NaLi2Rh3O6 (R-3)

NaLi2Rh3O6 was built from LiRhS2 (P-3m1; itself a constructed crystal) by replacing 33.3% of the Li by Na in an ordered pattern, then replacing S by O.

How was it computed?
The geometry is from HSE06 (our DFT code, 420 eV cutoff) under symmetry constraints. Values from r2SCAN (our DFT code) and the machine-learned potential MACE-MPA-0+D3(BJ) follow a separate relaxation.

Computing times, on virtual CPUs of a shared AMD EPYC server
Method | k-points | One run
HSE06 (our DFT code) | 6×6×6 | 58 s on 4 CPUs
r2SCAN (our DFT code) | 6×6×6 | 38 s on 1 CPU
TPSS (VASP) | 6×6×6 | not given
SCAN0 (VASP) | 3×3×3 | not given
MACE-MPA-0+D3(BJ) | n/a | under 1 s on 1 CPU
PBEsol+DMFT (w2dynamics) | 8×8×8 | not given
One run is the wall time to compute the 12-atom cell from scratch, at fixed geometry with those k-points, plus any analysis of its bands, orbitals and charges, which differs between methods. DMFT's k-points and times are for primitive cells, which can have fewer atoms, and one run covers its bands and all the iterations of its loop.

A machine-learned potential finds that this structure, once disturbed, distorts and gains at least 57 meV per atom.

Where are the atoms?
The crystal is trigonal (R-3). Its primitive cell in POSCAR format:
NaLi2Rh3O6
1.0
0 4.519 -2.6091
0 0 -5.2181
-5.1642 -1.5063 2.6091
Na Li O Rh
1 2 6 3
Direct
0 0 0
0.3331 0.3331 0.9992
0.6669 0.6669 0.0008
0.4367 0.7582 0.2895
0.7582 0.0945 0.2895
0.0945 0.4367 0.2895
0.2418 0.9055 0.7105
0.5633 0.2418 0.7105
0.9055 0.5633 0.7105
0.1669 0.1669 0.5008
0.5 0.5 0.5
0.8331 0.8331 0.4992

What is known of its stability?
At 0 K, PBEsol in our DFT code finds it unstable, with imaginary vibration at the zone centre (down to 62i cm⁻¹).

What does the calculation predict?
Method | Band gap (eV) | Formation energy (eV/atom) | Volume per atom (Å³) | Bulk modulus (GPa)
HSE06 | 3.35 | −1.297 | 10.15 | n/a
r2SCAN | 1.82 | −1.321 | 10.23 | n/a
MACE-MPA-0+D3(BJ) | n/a | −1.283 | 10.36 | 107

In HSE06 the gap is nearly direct. SCAN0 typically makes a semiconductor's gap 0.7 eV too wide. The hybrid SCAN0 in the program VASP disagrees on the band gap, giving 4.65 eV. Dynamical mean-field theory (PBEsol+DMFT in w2dynamics; U = 4.5 eV and J = 0.67 eV on Rh d; a static U of 8 eV on O p) describes the paramagnet at 600 K. Such results depend on U and J, and a gap is typically 0.6 eV off. The paramagnet is an insulator, whose states are 79% Rh d just below the gap and 70% just above. It has a gap of about 2.5 eV and no large unscreened d moment.